Relaxed structures from a DFT study of Me2NNH2 adsorbed on bare Cu(111)

They can include metastable forms and reference structures, such as a clean host or a free molecule. Learned potentials proposed many of the starting structures, and made any amorphous part.

A slab (C2Cu64H8N2), relaxed in r2SCAN+rVV10 with the first 32 atoms held:
76
Lattice="10.07 0 0 -5.035 8.7209 0 0 0 27" pbc="T T F"
Cu 0 1.454 5
Cu 2.518 1.454 5
Cu 5.035 1.454 5
Cu 7.553 1.454 5
Cu -1.259 3.634 5
Cu 1.259 3.634 5
Cu 3.776 3.634 5
Cu 6.294 3.634 5
Cu -2.518 5.814 5
Cu 0 5.814 5
Cu 2.518 5.814 5
Cu 5.035 5.814 5
Cu -3.776 7.994 5
Cu -1.259 7.994 5
Cu 1.259 7.994 5
Cu 3.776 7.994 5
Cu 1.259 0.727 7.056
Cu 3.776 0.727 7.056
Cu 6.294 0.727 7.056
Cu 8.811 0.727 7.056
Cu 0 2.907 7.056
Cu 2.518 2.907 7.056
Cu 5.035 2.907 7.056
Cu 7.553 2.907 7.056
Cu -1.259 5.087 7.056
Cu 1.259 5.087 7.056
Cu 3.776 5.087 7.056
Cu 6.294 5.087 7.056
Cu -2.518 7.267 7.056
Cu 0 7.267 7.056
Cu 2.518 7.267 7.056
Cu 5.035 7.267 7.056
Cu 2.477 0.02 9.086
Cu 4.997 0.022 9.089
Cu 7.518 0.021 9.092
Cu 10.035 0.021 9.093
Cu 1.221 2.203 9.095
Cu 3.739 2.2 9.097
Cu 6.256 2.202 9.101
Cu 8.776 2.199 9.091
Cu -0.037 4.401 9.127
Cu 2.481 4.383 9.095
Cu 5 4.383 9.096
Cu 7.515 4.381 9.089
Cu -1.279 6.552 9.124
Cu 1.204 6.552 9.128
Cu 3.738 6.563 9.095
Cu 6.256 6.566 9.085
Cu -0.047 1.477 11.125
Cu 2.472 1.477 11.13
Cu 4.988 1.483 11.137
Cu 7.506 1.48 11.139
Cu -1.325 3.641 11.102
Cu 1.226 3.645 11.118
Cu 3.74 3.656 11.125
Cu 6.245 3.66 11.138
Cu -2.59 5.837 11.099
Cu 2.491 5.84 11.117
Cu 4.992 5.843 11.13
Cu -3.821 8.021 11.128
Cu -1.314 8.044 11.101
Cu 1.216 8.047 11.104
Cu 3.734 8.026 11.123
Cu -0.037 5.834 11.296
H 1.315 3.817 13.328
H 2.355 6.055 13.331
N -0.306 5.926 13.398
H -1.177 5.424 13.567
H -0.516 6.906 13.587
C 0.843 4.079 14.304
C 1.846 6.255 14.301
H -0.1 3.537 14.381
N 0.621 5.5 14.428
H 1.642 7.325 14.362
H 1.512 3.759 15.102
H 2.518 5.968 15.108

A slab (C2Cu64H8N2), relaxed in r2SCAN+rVV10 with the first 32 atoms held:
76
Lattice="10.07 0 0 -5.035 8.7209 0 0 0 27" pbc="T T F"
Cu 0 1.454 5
Cu 2.518 1.454 5
Cu 5.035 1.454 5
Cu 7.553 1.454 5
Cu -1.259 3.634 5
Cu 1.259 3.634 5
Cu 3.776 3.634 5
Cu 6.294 3.634 5
Cu -2.518 5.814 5
Cu 0 5.814 5
Cu 2.518 5.814 5
Cu 5.035 5.814 5
Cu -3.776 7.994 5
Cu -1.259 7.994 5
Cu 1.259 7.994 5
Cu 3.776 7.994 5
Cu 1.259 0.727 7.056
Cu 3.776 0.727 7.056
Cu 6.294 0.727 7.056
Cu 8.811 0.727 7.056
Cu 0 2.907 7.056
Cu 2.518 2.907 7.056
Cu 5.035 2.907 7.056
Cu 7.553 2.907 7.056
Cu -1.259 5.087 7.056
Cu 1.259 5.087 7.056
Cu 3.776 5.087 7.056
Cu 6.294 5.087 7.056
Cu -2.518 7.267 7.056
Cu 0 7.267 7.056
Cu 2.518 7.267 7.056
Cu 5.035 7.267 7.056
Cu 2.479 0.019 9.09
Cu 4.999 0.022 9.091
Cu 7.518 0.02 9.092
Cu 10.033 0.022 9.093
Cu 1.221 2.199 9.086
Cu 3.739 2.2 9.096
Cu 6.258 2.202 9.099
Cu 8.777 2.198 9.091
Cu -0.037 4.405 9.131
Cu 2.483 4.381 9.087
Cu 4.999 4.382 9.096
Cu 7.515 4.38 9.089
Cu -1.276 6.55 9.132
Cu 1.203 6.553 9.13
Cu 3.74 6.564 9.091
Cu 6.257 6.565 9.086
Cu -0.044 1.479 11.127
Cu 2.471 1.48 11.131
Cu 4.99 1.485 11.131
Cu 7.508 1.479 11.135
Cu -1.319 3.642 11.099
Cu 1.231 3.639 11.098
Cu 3.736 3.657 11.127
Cu 6.245 3.66 11.134
Cu -2.59 5.836 11.1
Cu 2.494 5.836 11.102
Cu 4.99 5.842 11.131
Cu -3.825 8.022 11.121
Cu -1.311 8.043 11.104
Cu 1.22 8.041 11.109
Cu 3.733 8.022 11.125
Cu -0.042 5.845 11.334
N -0.089 5.767 13.487
H -0.184 3.772 13.552
H -1.629 4.495 13.556
H 1.846 4.965 13.685
H -1.898 6.825 13.68
H 1.746 6.733 13.785
H -0.43 7.814 13.776
N -0.703 4.537 13.99
C 1.26 5.8 14.076
C -0.879 6.865 14.071
H 1.193 5.724 15.166
H -0.9 6.77 15.162

A slab (C2Cu64H8N2), relaxed in rev-vdW-DF2 with the first 32 atoms held:
76
Lattice="10.204 0 0 -5.102 8.8369 0 0 0 27.3591" pbc="T T F"
Cu 0 1.473 5.066
Cu 2.551 1.473 5.066
Cu 5.102 1.473 5.066
Cu 7.653 1.473 5.066
Cu -1.276 3.682 5.066
Cu 1.276 3.682 5.066
Cu 3.826 3.682 5.066
Cu 6.378 3.682 5.066
Cu -2.551 5.891 5.066
Cu 0 5.891 5.066
Cu 2.551 5.891 5.066
Cu 5.102 5.891 5.066
Cu -3.826 8.1 5.066
Cu -1.276 8.1 5.066
Cu 1.276 8.1 5.066
Cu 3.826 8.1 5.066
Cu 1.276 0.737 7.15
Cu 3.826 0.737 7.15
Cu 6.378 0.737 7.15
Cu 8.928 0.737 7.15
Cu 0 2.946 7.15
Cu 2.551 2.946 7.15
Cu 5.102 2.946 7.15
Cu 7.653 2.946 7.15
Cu -1.276 5.155 7.15
Cu 1.276 5.155 7.15
Cu 3.826 5.155 7.15
Cu 6.378 5.155 7.15
Cu -2.551 7.364 7.15
Cu 0 7.364 7.15
Cu 2.552 7.364 7.15
Cu 5.102 7.364 7.15
Cu 2.514 0.016 9.207
Cu 5.059 0.025 9.191
Cu 7.629 0.023 9.196
Cu 10.176 0.016 9.204
Cu 1.243 2.219 9.194
Cu 3.791 2.23 9.21
Cu 6.345 2.231 9.218
Cu 8.898 2.229 9.21
Cu 5.071 4.439 9.215
Cu 7.617 4.442 9.211
Cu -0.034 4.458 9.234
Cu 2.522 4.457 9.233
Cu -1.291 6.639 9.244
Cu 3.776 6.638 9.243
Cu 6.345 6.648 9.209
Cu 1.242 6.631 9.264
Cu 1.24 3.66 11.208
Cu 1.229 8.195 11.196
Cu -0.039 1.492 11.273
Cu 2.512 1.491 11.278
Cu 5.057 1.508 11.286
Cu 7.616 1.507 11.287
Cu -1.332 3.696 11.253
Cu 3.802 3.69 11.27
Cu 6.339 3.708 11.287
Cu -2.605 5.916 11.279
Cu 5.082 5.916 11.278
Cu -3.865 8.125 11.279
Cu -1.322 8.146 11.258
Cu 3.796 8.148 11.251
Cu -0.065 5.916 11.396
Cu 2.539 5.899 11.387
N 1.968 6.219 13.449
H 2.061 7.246 13.463
H 1.013 3.849 13.603
N 0.545 5.906 13.598
H -0.031 7.898 13.975
H -0.61 4.269 14.209
C 0.444 4.575 14.205
H 2.499 5.852 14.257
C -0.13 6.907 14.44
H -1.198 6.654 14.479
H 0.837 4.586 15.243
H 0.291 6.919 15.464

A slab (C2Cu64H8N2), relaxed in vdW-DF2 with the first 32 atoms held:
76
Lattice="10.6168 0 0 -5.3084 9.1944 0 0 0 28.4661" pbc="T T F"
Cu 0 1.533 5.271
Cu 2.655 1.533 5.271
Cu 5.308 1.533 5.271
Cu 7.963 1.533 5.271
Cu -1.327 3.831 5.271
Cu 1.327 3.831 5.271
Cu 3.981 3.831 5.271
Cu 6.636 3.831 5.271
Cu -2.655 6.13 5.271
Cu 0 6.13 5.271
Cu 2.655 6.13 5.271
Cu 5.308 6.13 5.271
Cu -3.981 8.428 5.271
Cu -1.327 8.428 5.271
Cu 1.327 8.428 5.271
Cu 3.981 8.428 5.271
Cu 1.327 0.766 7.439
Cu 3.981 0.766 7.439
Cu 6.636 0.766 7.439
Cu 9.289 0.766 7.439
Cu 0 3.065 7.439
Cu 2.655 3.065 7.439
Cu 5.308 3.065 7.439
Cu 7.963 3.065 7.439
Cu -1.327 5.363 7.439
Cu 1.327 5.363 7.439
Cu 3.981 5.363 7.439
Cu 6.636 5.363 7.439
Cu -2.655 7.662 7.439
Cu 0 7.662 7.439
Cu 2.655 7.662 7.439
Cu 5.308 7.662 7.439
Cu 2.626 0.008 9.578
Cu 5.272 0.019 9.559
Cu 7.948 0.016 9.563
Cu 10.598 0.008 9.575
Cu 1.304 2.3 9.56
Cu 3.954 2.315 9.58
Cu 6.61 2.315 9.588
Cu 9.268 2.313 9.579
Cu -0.026 4.631 9.605
Cu 2.635 4.632 9.607
Cu 5.287 4.613 9.585
Cu 7.934 4.614 9.581
Cu -1.336 6.902 9.612
Cu 1.303 6.892 9.645
Cu 3.938 6.9 9.619
Cu 6.611 6.91 9.579
Cu -0.024 1.539 11.734
Cu 2.631 1.537 11.742
Cu 5.277 1.56 11.75
Cu 7.941 1.558 11.747
Cu -1.37 3.833 11.714
Cu 1.308 3.793 11.66
Cu 3.974 3.827 11.734
Cu -2.695 6.145 11.744
Cu 5.304 6.144 11.744
Cu -4.005 8.441 11.745
Cu -1.36 8.463 11.722
Cu 1.294 8.521 11.651
Cu 3.965 8.464 11.715
Cu 6.612 3.847 11.752
Cu -0.062 6.143 11.845
Cu 2.667 6.117 11.853
H 2.063 7.506 14.044
N 2.018 6.489 14.131
H 1.097 4.081 14.239
N 0.587 6.13 14.277
H -0.066 8.098 14.689
H -0.517 4.447 14.875
C 0.523 4.77 14.859
H 2.53 6.241 14.99
C -0.134 7.106 15.136
H -1.185 6.816 15.173
H 0.926 4.76 15.885
H 0.279 7.127 16.156

The free adsorbate (C2H8N2), relaxed in rev-vdW-DF2:
12
C2H8N2
C -0.491 -1.286 -0.003
N -0.271 0.075 0.459
C 1.119 0.478 0.295
N -1.171 0.937 -0.244
H 0.146 -1.972 0.571
H -0.25 -1.409 -1.084
H -1.543 -1.552 0.151
H 1.433 0.465 -0.775
H 1.259 1.495 0.686
H 1.774 -0.204 0.858
H -0.792 1.153 -1.184
H -1.213 1.821 0.27

The free adsorbate (C2H8N2), relaxed in vdW-DF2:
12
C2H8N2
C -0.496 -1.302 -0.005
N -0.271 0.074 0.467
C 1.137 0.482 0.296
N -1.186 0.95 -0.257
H 0.143 -1.98 0.563
H -0.264 -1.42 -1.079
H -1.538 -1.565 0.157
H 1.449 0.465 -0.765
H 1.271 1.492 0.684
H 1.781 -0.196 0.859
H -0.794 1.175 -1.183
H -1.232 1.824 0.263
